Relaxed crystal structures

Zr2B3 (Cmcm), relaxed in r2SCAN:
{"group": "Cmcm", "cell": {"a": 3.541, "b": 20.433, "c": 3.198}, "sites": [["Zr", "4c", 0, 0.0674, 0.25], ["Zr", "4c", 0, 0.7982, 0.25], ["B", "4c", 0, 0.3873, 0.25], ["B", "4c", 0, 0.4776, 0.25], ["B", "4c", 0, 0.6581, 0.25]]}

Zr2Cd3 (I4/mmm), relaxed in r2SCAN:
{"group": "I4/mmm", "cell": {"a": 3.122, "c": 22.208}, "sites": [["Cd", "2a", 0, 0, 0], ["Cd", "4e", 0, 0, 0.4043], ["Zr", "4e", 0, 0, 0.1983]]}
